Relaxed surfaces of Sr2ScO3Cl (P4/nmm)

Miller indices refer to the conventional cell with roughly a = 4.0 Å, c = 14.1 Å. A slab's termination, or an adsorbate's site, needn't be the most stable one. Unless it was free, the lattice is the bulk crystal's, which may come from another functional.

A (001) slab (2 Cl, 6 O, 2 Sc and 4 Sr atoms), relaxed in r2SCAN+rVV10:
14
Lattice="4.066 0 0 0 4.066 0 0 0 27.3469" pbc="T T F"
Cl 3.049 3.049 7.662
Sr 1.016 1.016 8.791
O 3.049 1.016 10.338
O 1.016 3.049 10.338
Sc 3.049 3.049 10.654
Sr 1.016 1.016 12.327
O 3.049 3.049 12.629
O 1.016 1.016 14.718
Sr 3.049 3.049 15.02
Sc 1.016 1.016 16.693
O 3.049 1.016 17.009
O 1.016 3.049 17.009
Sr 3.049 3.049 18.556
Cl 1.016 1.016 19.685
